Relaxed structures from a DFT study of N on O's site next to interstitial Cu in Al2O3 (R-3c)

They can include metastable forms and reference structures, such as a clean host or a free molecule. Learned potentials proposed many of the starting structures, and made any amorphous part.

A periodic cell (Al76CuNO113, charge +2, net moment 2 μB), relaxed in HSE06:
191
Lattice="4.7529 10.9763 -4.3267 7.1293 -9.6043 -4.3267 -11.8822 -1.372 -4.3267" pbc="T T T"
O -0.731 -1.498 -11.931
O 1.669 0.109 -11.938
O -0.931 1.382 -11.934
Al 0.006 0.002 -11.228
Al -0.002 -2.76 -10.592
Al -2.398 1.384 -10.596
Al 2.403 1.385 -10.605
O 0.746 -1.252 -9.79
O -1.49 -0.042 -9.831
O 0.727 1.289 -9.842
O -1.648 -5.372 -9.738
O -3.83 -4.11 -9.738
O 0.919 -4.109 -9.724
O 3.105 -2.865 -9.735
O -1.641 -2.842 -9.725
O -4.049 -1.264 -9.742
O 5.47 -1.261 -9.735
O 3.278 0.003 -9.725
O -4.026 1.256 -9.725
O 5.476 1.258 -9.738
O -1.641 2.842 -9.729
O 3.109 2.858 -9.736
O -3.829 4.113 -9.737
O 0.933 4.125 -9.74
O -1.645 5.374 -9.74
Al -4.751 -5.484 -8.898
Al 0 -5.491 -8.895
Al -2.427 -1.377 -8.93
Al 2.388 -1.399 -8.924
Al 7.121 -1.375 -8.9
Al -4.757 2.748 -8.893
Al 4.757 2.745 -8.896
Al 0.029 2.764 -8.91
Al -2.369 6.855 -8.896
Al -0.035 0.05 -8.761
Al -4.743 -8.211 -8.411
Al -2.378 -4.128 -8.424
Al 2.374 -4.122 -8.413
Al -4.769 0.001 -8.414
Al 4.758 0.001 -8.424
Al 9.482 -0.005 -8.409
Al -2.379 4.124 -8.424
Al 2.391 4.129 -8.416
Al -4.735 8.212 -8.411
O -0.911 -9.607 -7.573
O -3.087 -8.337 -7.586
O -5.477 -6.745 -7.57
O -0.723 -6.75 -7.571
O -3.296 -5.487 -7.577
O 1.451 -5.48 -7.562
O -5.478 -4.228 -7.578
O -0.734 -4.238 -7.574
O 4.019 -4.219 -7.571
O -3.088 -2.631 -7.574
O 1.647 -2.606 -7.562
O 6.398 -2.633 -7.578
O -5.672 -1.379 -7.574
O -0.85 -1.36 -7.572
O 3.809 -1.359 -7.569
O 8.578 -1.374 -7.569
O -3.107 -0.144 -7.564
O 6.396 -0.115 -7.577
O 1.599 -0.05 -7.571
N -0.757 1.433 -7.6
O -5.476 1.483 -7.563
O 4.04 1.484 -7.575
O 8.762 1.489 -7.58
O 6.209 2.746 -7.568
O -3.32 2.768 -7.574
O 1.472 2.759 -7.57
O -5.492 4.005 -7.566
O -0.731 4.025 -7.58
O 4.029 4 -7.564
O 8.775 4.009 -7.569
O -7.863 5.595 -7.568
O -3.104 5.601 -7.574
O 1.649 5.604 -7.574
O -5.675 6.851 -7.57
O -0.921 6.865 -7.575
O -3.1 8.118 -7.568
Al -2.454 1.4 -6.76
Al -7.127 -6.854 -6.734
Al -2.374 -6.856 -6.737
Al 2.371 -6.854 -6.72
Al -4.77 -2.757 -6.734
Al 0.015 -2.823 -6.727
Al 4.766 -2.753 -6.734
Al 9.497 -2.75 -6.737
Al -7.122 1.375 -6.723
Al 2.437 1.437 -6.74
Al 7.121 1.369 -6.737
Al -4.753 5.483 -6.735
Al 0.002 5.51 -6.734
Al 4.752 5.482 -6.721
Al -2.367 9.599 -6.735
Cu -0.008 0.024 -6.507
Al -4.749 -5.488 -6.255
Al 7.12 -1.377 -6.261
Al -0.057 2.811 -6.281
Al -2.376 6.856 -6.256
Al 2.371 -9.599 -6.246
Al 0 -5.51 -6.246
Al 4.748 -5.482 -6.242
Al -7.119 -1.372 -6.245
Al -2.437 -1.429 -6.247
Al 2.445 -1.401 -6.23
Al -9.499 2.746 -6.249
Al -4.768 2.756 -6.246
Al 4.772 2.754 -6.246
Al 2.374 6.853 -6.245
Al 7.13 6.852 -6.243
O 3.1 -8.118 -5.412
O 0.922 -6.86 -5.404
O 5.673 -6.85 -5.408
O -1.642 -5.596 -5.407
O 3.101 -5.599 -5.401
O 7.861 -5.596 -5.414
O -8.774 -4.011 -5.408
O -4.02 -4 -5.417
O 0.731 -3.995 -5.405
O 5.483 -4.002 -5.41
O 3.304 -2.758 -5.402
O -6.206 -2.748 -5.411
O -1.435 -2.739 -5.412
O -8.764 -1.491 -5.411
O -4.035 -1.487 -5.403
O 5.47 -1.485 -5.419
O 0.76 -1.439 -5.365
O -1.583 0.038 -5.385
O -6.396 0.113 -5.405
O 3.084 0.126 -5.408
O 0.837 1.349 -5.399
O -8.578 1.372 -5.416
O -3.814 1.357 -5.413
O 5.666 1.373 -5.406
O -6.4 2.633 -5.402
O -1.67 2.624 -5.383
O 3.088 2.621 -5.404
O -4.031 4.227 -5.403
O 0.721 4.228 -5.412
O 5.479 4.226 -5.401
O -1.458 5.488 -5.411
O 3.294 5.482 -5.405
O 0.724 6.749 -5.411
O 5.478 6.742 -5.409
O 3.093 8.336 -5.405
O 0.914 9.604 -5.413
Al 4.737 -8.216 -4.572
Al -2.383 -4.122 -4.564
Al 2.385 -4.126 -4.552
Al -9.481 0.003 -4.577
Al -4.758 -0.003 -4.558
Al 4.762 -0.007 -4.565
Al -2.384 4.132 -4.56
Al 2.366 4.122 -4.565
Al 4.744 8.209 -4.57
Al 0.003 -0.016 -4.235
Al 2.372 -6.857 -4.08
Al -0.006 -2.783 -4.054
Al -4.754 -2.746 -4.085
Al 4.757 -2.749 -4.085
Al -7.121 1.374 -4.083
Al -2.4 1.417 -4.058
Al -0.006 5.487 -4.089
Al 4.746 5.48 -4.081
Al 2.424 1.374 -4.05
O -3.099 -2.855 -3.254
O 4.025 -1.26 -3.254
O -3.276 0.001 -3.257
O 1.635 2.837 -3.258
O 1.645 -5.373 -3.242
O -0.926 -4.129 -3.241
O 3.83 -4.114 -3.243
O 1.647 -2.848 -3.244
O -5.473 -1.258 -3.244
O -0.711 -1.295 -3.172
O 1.477 0.024 -3.18
O -5.471 1.262 -3.246
O -0.757 1.257 -3.181
O 4.045 1.258 -3.24
O -3.118 2.873 -3.234
O -0.927 4.117 -3.246
O 3.824 4.106 -3.246
O 1.643 5.368 -3.247
Al -2.395 -1.384 -2.385
Al 2.399 -1.385 -2.383
Al -0.004 2.764 -2.388
Al -0.001 -0.002 -1.76
O 0.931 -1.386 -1.055
O -1.664 -0.115 -1.055
O 0.734 1.495 -1.057

A periodic cell (Al76CuNO113, charge +1, net moment 1 μB), relaxed in HSE06:
191
Lattice="4.7529 10.9763 -4.3267 7.1293 -9.6043 -4.3267 -11.8822 -1.372 -4.3267" pbc="T T T"
O -0.737 -1.482 -11.894
O 1.649 0.111 -11.9
O -0.921 1.362 -11.899
Al 0.001 -0.005 -11.06
Al -0.009 -2.738 -10.573
Al -2.38 1.358 -10.591
Al 2.379 1.367 -10.579
O -1.632 2.861 -9.79
O -3.858 4.077 -9.826
O -1.645 5.393 -9.836
O -1.647 -5.376 -9.735
O -3.825 -4.116 -9.74
O 0.922 -4.123 -9.74
O -1.648 -2.855 -9.732
O 3.088 -2.86 -9.702
O -4.027 -1.263 -9.737
O 0.722 -1.258 -9.73
O 5.478 -1.258 -9.734
O -1.459 0.005 -9.727
O 3.295 0 -9.732
O -4.028 1.256 -9.742
O 0.728 1.258 -9.736
O 5.479 1.26 -9.737
O 3.104 2.854 -9.737
O 0.925 4.117 -9.746
Al -4.731 -5.486 -8.901
Al -0.008 -5.49 -8.888
Al -2.379 -1.376 -8.896
Al 2.371 -1.365 -8.887
Al 7.126 -1.368 -8.894
Al -4.778 2.728 -8.909
Al 0.015 2.739 -8.918
Al 4.75 2.738 -8.896
Al -2.369 6.846 -8.875
Al -2.407 4.157 -8.72
Al -4.738 -8.251 -8.412
Al -2.371 -4.114 -8.413
Al 2.348 -4.094 -8.402
Al -4.763 -0.014 -8.421
Al -0.001 -0.001 -8.415
Al 4.752 -0.004 -8.416
Al 9.504 -0.007 -8.411
Al 2.39 4.116 -8.423
Al -4.749 8.234 -8.418
O -0.921 -9.603 -7.572
O -3.1 -8.349 -7.572
O -5.463 -6.753 -7.609
O -0.727 -6.749 -7.572
O -3.288 -5.49 -7.577
O 1.454 -5.486 -7.562
O -5.465 -4.222 -7.583
O -0.726 -4.225 -7.572
O -3.102 -2.636 -7.57
O 1.636 -2.623 -7.561
O 6.4 -2.632 -7.56
O -5.677 -1.376 -7.57
O -0.926 -1.364 -7.565
O 3.828 -1.369 -7.567
O 8.584 -1.376 -7.573
O -3.116 -0.132 -7.577
O 1.644 -0.108 -7.57
O 6.4 -0.114 -7.574
O -5.488 1.471 -7.569
O -0.731 1.503 -7.569
O 4.029 1.481 -7.574
O 8.775 1.478 -7.573
O -3.288 2.693 -7.624
O 1.466 2.74 -7.577
O 6.205 2.741 -7.57
O -5.488 3.976 -7.559
O -0.681 4.04 -7.619
O 4.027 4.002 -7.574
O 8.776 3.991 -7.603
N -3.092 5.54 -7.566
O -7.856 5.599 -7.568
O 1.678 5.603 -7.575
O -5.695 6.881 -7.572
O -0.885 6.873 -7.562
O -3.105 8.138 -7.571
O 3.992 -4.223 -7.495
Al -7.123 -6.859 -6.874
Al -2.381 1.31 -6.755
Al -4.791 5.513 -6.764
Al -2.369 -6.865 -6.735
Al 2.359 -6.868 -6.714
Al -4.753 -2.745 -6.73
Al -0.006 -2.739 -6.725
Al 4.75 -2.722 -6.711
Al 9.509 -2.743 -6.728
Al -7.148 1.356 -6.732
Al 2.394 1.361 -6.734
Al 7.124 1.367 -6.734
Al 0.064 5.536 -6.739
Al 4.751 5.486 -6.731
Al -2.375 9.613 -6.731
Cu -2.373 4.144 -6.506
Al -4.729 -5.478 -6.275
Al 7.132 -1.372 -6.25
Al 0.066 2.733 -6.263
Al 4.749 2.741 -6.254
Al -2.409 6.887 -6.262
Al 7.115 6.87 -6.262
Al 2.373 -9.61 -6.248
Al -0.002 -5.484 -6.248
Al -7.127 -1.383 -6.245
Al -2.379 -1.387 -6.249
Al 2.37 -1.369 -6.245
Al -9.501 2.744 -6.248
Al -4.808 2.709 -6.242
Al 2.4 6.872 -6.247
Al 4.753 -5.488 -6.106
O 3.094 -8.127 -5.408
O 0.916 -6.862 -5.408
O 5.681 -6.873 -5.383
O -1.646 -5.599 -5.41
O 3.091 -5.603 -5.381
O 7.867 -5.606 -5.41
O -8.777 -4.008 -5.412
O -4.016 -4.005 -5.411
O 0.723 -3.998 -5.409
O 5.486 -3.993 -5.382
O -6.203 -2.751 -5.403
O -1.455 -2.74 -5.405
O 3.295 -2.732 -5.402
O -8.778 -1.486 -5.41
O -4.022 -1.481 -5.407
O 0.722 -1.478 -5.404
O 5.481 -1.479 -5.406
O -6.403 0.109 -5.41
O -1.651 0.133 -5.414
O 3.102 0.113 -5.408
O -8.589 1.365 -5.411
O -3.819 1.377 -5.41
O 0.923 1.369 -5.409
O 5.671 1.37 -5.408
O -6.421 2.624 -5.402
O 3.1 2.631 -5.413
O -1.636 2.704 -5.407
O 0.724 4.237 -5.413
O 5.47 4.223 -5.41
O 3.299 5.489 -5.407
O 0.739 6.749 -5.404
O 5.483 6.745 -5.399
O 3.11 8.348 -5.405
O 0.922 9.602 -5.409
O -4.034 4.167 -5.321
O -1.465 5.518 -5.318
Al 4.745 -8.253 -4.57
Al -2.37 -4.115 -4.567
Al 2.362 -4.1 -4.569
Al -9.502 -0.006 -4.567
Al -4.761 -0.006 -4.565
Al 0.002 0.001 -4.563
Al 4.748 0.003 -4.565
Al 2.382 4.115 -4.566
Al 4.754 8.236 -4.564
Al -2.387 4.134 -4.263
Al 2.356 -6.864 -4.082
Al -4.745 -2.739 -4.087
Al -0.003 -2.737 -4.083
Al 4.76 -2.726 -4.08
Al -2.392 1.347 -4.07
Al -7.134 1.37 -4.085
Al 2.376 1.371 -4.086
Al 0.022 5.5 -4.066
Al 4.746 5.486 -4.084
O 1.636 -5.371 -3.252
O 3.823 -4.108 -3.277
O -5.478 1.263 -3.252
O -0.735 1.277 -3.257
O 1.645 2.856 -3.252
O -0.913 -4.109 -3.241
O -3.095 -2.855 -3.244
O 1.645 -2.85 -3.244
O -5.479 -1.257 -3.245
O -0.733 -1.25 -3.248
O 4.025 -1.258 -3.242
O -3.302 -0.007 -3.245
O 1.45 0.004 -3.245
O 4.02 1.255 -3.247
O -3.089 2.832 -3.18
O -0.91 4.136 -3.179
O 3.829 4.11 -3.246
O 1.657 5.375 -3.243
Al -2.378 -1.374 -2.4
Al 2.377 -1.368 -2.402
Al 0.015 2.736 -2.389
Al 0 -0.007 -1.922
O 0.92 -1.372 -1.084
O -1.65 -0.113 -1.088
O 0.728 1.478 -1.085

A periodic cell (Al76CuNO113), relaxed in HSE06:
191
Lattice="4.7529 10.9763 -4.3267 7.1293 -9.6043 -4.3267 -11.8822 -1.372 -4.3267" pbc="T T T"
O -0.745 -1.476 -11.893
O 1.645 0.118 -11.9
O -0.922 1.365 -11.897
Al -0.001 -0.001 -11.057
Al -0.011 -2.735 -10.574
Al -2.38 1.365 -10.583
Al 2.377 1.37 -10.576
O -1.635 2.863 -9.777
O -3.848 4.08 -9.817
O 0.933 4.116 -9.75
O -1.638 5.391 -9.833
O -1.648 -5.375 -9.735
O -3.825 -4.116 -9.738
O 0.911 -4.114 -9.744
O -1.652 -2.853 -9.733
O 3.088 -2.859 -9.707
O -4.028 -1.265 -9.735
O 0.721 -1.255 -9.731
O 5.475 -1.256 -9.739
O -1.461 0.005 -9.728
O 3.293 0.006 -9.727
O -4.033 1.249 -9.748
O 0.726 1.261 -9.735
O 5.481 1.264 -9.737
O 3.107 2.855 -9.735
Al -4.735 -5.487 -8.899
Al -0.003 -5.486 -8.892
Al -2.38 -1.374 -8.892
Al 2.373 -1.371 -8.89
Al 7.123 -1.373 -8.899
Al -4.763 2.729 -8.9
Al 0.013 2.746 -8.903
Al 4.751 2.739 -8.892
Al -2.393 6.853 -8.888
Al -2.394 4.173 -8.657
Al -4.742 -8.246 -8.411
Al -2.373 -4.114 -8.414
Al 2.357 -4.11 -8.414
Al -4.76 -0.008 -8.415
Al -0.001 0 -8.413
Al 4.752 -0.006 -8.419
Al 9.5 -0.004 -8.412
Al 2.385 4.114 -8.415
Al -4.748 8.242 -8.421
O -0.922 -9.592 -7.568
O -3.102 -8.345 -7.571
O -5.465 -6.752 -7.605
O -0.73 -6.748 -7.571
O -3.289 -5.49 -7.577
O -5.466 -4.222 -7.586
O -0.73 -4.225 -7.572
O -3.104 -2.638 -7.57
O 1.641 -2.631 -7.564
O 6.409 -2.626 -7.551
O -5.676 -1.375 -7.57
O -0.923 -1.371 -7.57
O 3.831 -1.372 -7.567
O 8.585 -1.372 -7.571
O -3.111 -0.134 -7.572
O 1.647 -0.114 -7.57
O 6.401 -0.111 -7.575
O -5.503 1.465 -7.569
O -0.728 1.489 -7.568
O 4.032 1.479 -7.572
O 8.774 1.48 -7.573
O -3.317 2.648 -7.631
O 1.479 2.729 -7.575
O 6.206 2.742 -7.57
O -5.49 3.98 -7.56
O -0.641 4.014 -7.621
O 4.028 4.002 -7.57
O 8.778 3.994 -7.597
O -7.86 5.601 -7.573
N -3.136 5.638 -7.641
O 1.673 5.603 -7.571
O -5.712 6.898 -7.576
O -0.879 6.878 -7.563
O -3.107 8.183 -7.581
O 1.441 -5.484 -7.549
O 4.009 -4.234 -7.511
Al -7.123 -6.858 -6.837
Al -4.779 5.529 -6.792
Al -2.371 -6.864 -6.731
Al 2.364 -6.864 -6.718
Al -4.755 -2.746 -6.728
Al -0.003 -2.743 -6.728
Al 4.753 -2.732 -6.72
Al 9.508 -2.741 -6.729
Al -2.379 1.33 -6.741
Al -7.147 1.359 -6.73
Al 2.39 1.361 -6.733
Al 7.125 1.367 -6.732
Al 0.037 5.517 -6.732
Al 4.754 5.487 -6.728
Al -2.373 9.619 -6.73
Cu -2.476 4.226 -6.501
Al -4.73 -5.482 -6.271
Al 7.132 -1.372 -6.252
Al 0.037 2.738 -6.257
Al 4.752 2.741 -6.251
Al -2.409 6.871 -6.289
Al 7.122 6.872 -6.256
Al 2.377 -9.607 -6.25
Al -0.002 -5.486 -6.248
Al -7.13 -1.379 -6.246
Al -2.379 -1.388 -6.249
Al 2.373 -1.374 -6.25
Al -9.501 2.746 -6.249
Al -4.793 2.716 -6.24
Al 2.394 6.867 -6.248
Al 4.754 -5.49 -6.138
O 3.096 -8.126 -5.404
O 0.917 -6.863 -5.405
O 5.682 -6.871 -5.384
O -1.644 -5.599 -5.407
O 3.093 -5.602 -5.385
O 7.868 -5.604 -5.409
O -8.791 -3.976 -5.448
O -4.016 -4.006 -5.414
O 0.722 -4.001 -5.408
O 5.486 -3.997 -5.387
O -6.207 -2.749 -5.409
O -1.455 -2.747 -5.407
O 3.297 -2.737 -5.406
O -8.783 -1.472 -5.417
O -4.025 -1.486 -5.407
O 0.725 -1.482 -5.408
O 5.481 -1.48 -5.407
O -6.405 0.108 -5.406
O -1.649 0.104 -5.41
O 3.105 0.11 -5.411
O -8.591 1.369 -5.411
O -3.826 1.366 -5.405
O 0.928 1.366 -5.409
O 5.671 1.368 -5.409
O -6.424 2.622 -5.403
O -1.615 2.622 -5.362
O 3.107 2.63 -5.408
O 0.732 4.23 -5.405
O 5.477 4.224 -5.409
O 3.303 5.488 -5.406
O 5.486 6.749 -5.399
O 0.754 6.756 -5.4
O 3.109 8.349 -5.408
O 0.921 9.602 -5.409
O -4.094 4.151 -5.27
O -1.421 5.547 -5.304
Al 4.746 -8.248 -4.566
Al -2.373 -4.118 -4.565
Al 2.364 -4.103 -4.567
Al -9.503 0 -4.565
Al -4.758 -0.005 -4.565
Al 0.004 -0.002 -4.567
Al 4.75 0.001 -4.565
Al 2.382 4.114 -4.567
Al 4.752 8.242 -4.565
Al -2.368 4.106 -4.318
Al 2.361 -6.863 -4.082
Al -4.749 -2.742 -4.086
Al -0.004 -2.741 -4.087
Al 4.76 -2.729 -4.084
Al -7.133 1.374 -4.085
Al -2.375 1.35 -4.078
Al 2.376 1.37 -4.089
Al 0.02 5.502 -4.07
Al 4.75 5.486 -4.083
O 1.639 -5.372 -3.251
O 3.825 -4.108 -3.273
O 1.642 -2.852 -3.252
O 4.026 -1.255 -3.25
O -0.913 -4.113 -3.24
O -3.093 -2.853 -3.248
O -5.475 -1.252 -3.245
O -0.73 -1.258 -3.248
O -3.297 -0.005 -3.243
O 1.453 0.001 -3.25
O -5.478 1.265 -3.248
O -0.726 1.259 -3.239
O 4.02 1.256 -3.247
O -3.083 2.828 -3.177
O 1.648 2.854 -3.248
O -0.905 4.127 -3.184
O 3.827 4.112 -3.245
O 1.656 5.376 -3.24
Al -2.376 -1.374 -2.402
Al 2.374 -1.368 -2.408
Al 0.015 2.734 -2.389
Al -0.003 -0.003 -1.924
O 0.912 -1.363 -1.086
O -1.652 -0.112 -1.085
O 0.729 1.481 -1.081

A periodic cell (Al76CuNO113, charge +2, net moment 2 μB), relaxed in DD-r2SCAN (32.2% exact exchange):
191
Lattice="4.7188 10.8976 -4.2966 7.0782 -9.5354 -4.2966 -11.797 -1.3622 -4.2966" pbc="T T T"
O 1.656 0.109 -11.856
O -0.924 1.374 -11.852
O -0.726 -1.486 -11.85
Al 0.006 0.002 -11.15
Al -0.002 -2.74 -10.521
Al -2.381 1.374 -10.524
Al 2.386 1.376 -10.534
O -1.478 -0.041 -9.764
O 0.722 1.28 -9.774
O -1.636 -5.334 -9.671
O -3.804 -4.08 -9.67
O 0.911 -4.079 -9.657
O -1.63 -2.821 -9.659
O 3.083 -2.842 -9.667
O -4.018 -1.254 -9.673
O 5.43 -1.252 -9.666
O 0.743 -1.245 -9.727
O 3.254 0.004 -9.659
O -3.996 1.248 -9.657
O 5.437 1.251 -9.67
O -1.626 2.82 -9.659
O 3.086 2.838 -9.668
O -3.801 4.083 -9.668
O 0.927 4.1 -9.674
O -1.632 5.336 -9.671
Al -2.406 -1.368 -8.865
Al 2.371 -1.385 -8.859
Al 0.035 2.75 -8.853
Al -0.001 -5.45 -8.832
Al -4.717 -5.443 -8.836
Al 7.07 -1.364 -8.836
Al -4.723 2.729 -8.83
Al 4.722 2.726 -8.834
Al -2.352 6.807 -8.833
Al -0.031 0.042 -8.704
Al -4.71 -8.151 -8.354
Al -2.362 -4.096 -8.367
Al 2.356 -4.091 -8.356
Al -4.735 0.001 -8.357
Al 4.724 0.002 -8.366
Al 9.414 -0.004 -8.352
Al -2.362 4.095 -8.365
Al 2.375 4.102 -8.359
Al -4.701 8.154 -8.354
N -0.762 1.427 -7.559
O -0.904 -9.537 -7.521
O -3.066 -8.274 -7.533
O -5.439 -6.697 -7.517
O -0.718 -6.701 -7.519
O -3.272 -5.445 -7.525
O 1.441 -5.439 -7.51
O -5.44 -4.196 -7.526
O -0.73 -4.206 -7.523
O 3.99 -4.187 -7.518
O -3.067 -2.612 -7.52
O 1.633 -2.587 -7.509
O 6.351 -2.613 -7.525
O -5.631 -1.368 -7.522
O 8.517 -1.363 -7.517
O -0.844 -1.345 -7.523
O 3.781 -1.348 -7.515
O -3.086 -0.14 -7.51
O 6.349 -0.112 -7.524
O 1.577 -0.049 -7.524
O -5.437 1.473 -7.511
O 4.009 1.473 -7.523
O 8.699 1.479 -7.527
O -3.294 2.747 -7.52
O 1.459 2.739 -7.519
O 6.164 2.727 -7.516
O -5.453 3.978 -7.514
O -0.724 3.999 -7.527
O 3.999 3.973 -7.512
O 8.712 3.982 -7.516
O -7.807 5.555 -7.517
O -3.082 5.561 -7.521
O 1.637 5.564 -7.522
O -5.634 6.802 -7.519
O -0.914 6.818 -7.522
O -3.079 8.062 -7.515
Al -7.075 -6.804 -6.686
Al -2.356 -6.805 -6.69
Al 2.353 -6.804 -6.673
Al 0.011 -2.802 -6.681
Al -4.736 -2.736 -6.687
Al 4.731 -2.732 -6.686
Al 9.429 -2.728 -6.689
Al -7.073 1.365 -6.677
Al -2.444 1.389 -6.701
Al 2.417 1.424 -6.695
Al 7.07 1.36 -6.689
Al -4.718 5.445 -6.687
Al 4.718 5.444 -6.675
Al 0.002 5.475 -6.686
Al -2.351 9.531 -6.687
Cu -0.009 0.021 -6.463
Al 2.354 -9.53 -6.203
Al 0 -5.469 -6.204
Al -4.715 -5.445 -6.213
Al 4.713 -5.442 -6.199
Al -7.069 -1.362 -6.203
Al -2.421 -1.414 -6.203
Al 2.424 -1.394 -6.186
Al 7.069 -1.365 -6.217
Al -9.432 2.728 -6.207
Al -4.736 2.739 -6.203
Al 4.736 2.735 -6.204
Al -0.054 2.8 -6.234
Al -2.36 6.808 -6.213
Al 2.357 6.806 -6.203
Al 7.079 6.803 -6.2
O 3.078 -8.059 -5.374
O 0.914 -6.811 -5.366
O 5.631 -6.8 -5.371
O -1.63 -5.553 -5.37
O 3.079 -5.557 -5.364
O 7.804 -5.554 -5.376
O -8.71 -3.981 -5.37
O -3.991 -3.97 -5.38
O 0.725 -3.967 -5.369
O 5.444 -3.973 -5.372
O -6.163 -2.728 -5.374
O -1.427 -2.716 -5.376
O 3.28 -2.739 -5.364
O -8.702 -1.478 -5.374
O -4.008 -1.474 -5.365
O 5.431 -1.472 -5.381
O -1.571 0.044 -5.351
O -6.351 0.112 -5.369
O 3.058 0.124 -5.373
O -3.791 1.35 -5.373
O 0.826 1.338 -5.369
O -8.518 1.363 -5.379
O 5.624 1.364 -5.369
O -6.355 2.616 -5.366
O 3.064 2.604 -5.369
O -4.002 4.197 -5.366
O 0.717 4.201 -5.373
O 5.44 4.196 -5.364
O -1.448 5.45 -5.374
O 3.27 5.444 -5.369
O 0.719 6.703 -5.374
O 5.439 6.695 -5.372
O 3.071 8.277 -5.368
O 0.906 9.536 -5.375
O 0.754 -1.432 -5.321
O -1.657 2.607 -5.347
Al 4.703 -8.156 -4.539
Al -2.365 -4.09 -4.532
Al 2.367 -4.097 -4.52
Al -9.414 0.004 -4.545
Al -4.726 -0.002 -4.525
Al 4.726 -0.005 -4.534
Al -2.368 4.103 -4.527
Al 2.35 4.094 -4.533
Al 4.711 8.151 -4.539
Al 0.003 -0.015 -4.208
Al 2.355 -6.808 -4.053
Al -4.721 -2.725 -4.058
Al 4.722 -2.729 -4.057
Al -7.071 1.365 -4.056
Al -0.006 5.45 -4.061
Al 4.712 5.442 -4.054
Al -0.003 -2.76 -4.029
Al -2.383 1.405 -4.029
Al 2.402 1.367 -4.026
O 1.633 -5.335 -3.22
O -0.917 -4.097 -3.22
O 3.804 -4.085 -3.22
O -3.078 -2.832 -3.231
O 1.636 -2.828 -3.22
O -0.708 -1.284 -3.15
O 3.994 -1.25 -3.233
O -5.435 -1.249 -3.221
O -3.254 0.001 -3.233
O 1.465 0.025 -3.159
O -0.751 1.249 -3.16
O -5.433 1.255 -3.223
O 4.013 1.251 -3.22
O 1.622 2.818 -3.236
O -3.096 2.852 -3.212
O -0.92 4.089 -3.224
O 3.797 4.077 -3.225
O 1.631 5.332 -3.225
Al -2.378 -1.373 -2.367
Al 2.381 -1.374 -2.366
Al -0.004 2.746 -2.37
Al -0.001 -0.001 -1.753
O 0.729 1.485 -1.051
O 0.924 -1.374 -1.049
O -1.652 -0.112 -1.048
